Relaxed crystal structures

ScHfNi2 (Fm-3m), relaxed in r2SCAN:
{"group": "Fm-3m", "cell": {"a": 6.306}, "sites": [["Ni", "8c", 0.25, 0.25, 0.25], ["Sc", "4a", 0, 0, 0], ["Hf", "4b", 0.5, 0.5, 0.5]]}

ScTiRh2 (Fm-3m), relaxed in r2SCAN:
{"group": "Fm-3m", "cell": {"a": 6.297}, "sites": [["Rh", "8c", 0.25, 0.25, 0.25], ["Sc", "4a", 0, 0, 0], ["Ti", "4b", 0.5, 0.5, 0.5]]}

Sc2OsCu (Fm-3m), relaxed in r2SCAN:
{"group": "Fm-3m", "cell": {"a": 6.424}, "sites": [["Sc", "8c", 0.25, 0.25, 0.25], ["Cu", "4a", 0, 0, 0], ["Os", "4b", 0.5, 0.5, 0.5]]}

ScTiCu2 (Fm-3m), relaxed in r2SCAN:
{"group": "Fm-3m", "cell": {"a": 6.313}, "sites": [["Cu", "8c", 0.25, 0.25, 0.25], ["Sc", "4a", 0, 0, 0], ["Ti", "4b", 0.5, 0.5, 0.5]]}

ScHfCu2 (Fm-3m), relaxed in r2SCAN:
{"group": "Fm-3m", "cell": {"a": 6.454}, "sites": [["Cu", "8c", 0.25, 0.25, 0.25], ["Sc", "4a", 0, 0, 0], ["Hf", "4b", 0.5, 0.5, 0.5]]}

ScMgNi2 (Fm-3m), relaxed in r2SCAN:
{"group": "Fm-3m", "cell": {"a": 6.166}, "sites": [["Ni", "8c", 0.25, 0.25, 0.25], ["Sc", "4a", 0, 0, 0], ["Mg", "4b", 0.5, 0.5, 0.5]]}

LuScOs2 (Fm-3m), relaxed in r2SCAN:
{"group": "Fm-3m", "cell": {"a": 6.527}, "sites": [["Os", "8c", 0.25, 0.25, 0.25], ["Sc", "4a", 0, 0, 0], ["Lu", "4b", 0.5, 0.5, 0.5]]}

ScRh2Sn (Fm-3m), relaxed in r2SCAN:
{"group": "Fm-3m", "cell": {"a": 6.407}, "sites": [["Rh", "8c", 0.25, 0.25, 0.25], ["Sc", "4a", 0, 0, 0], ["Sn", "4b", 0.5, 0.5, 0.5]]}
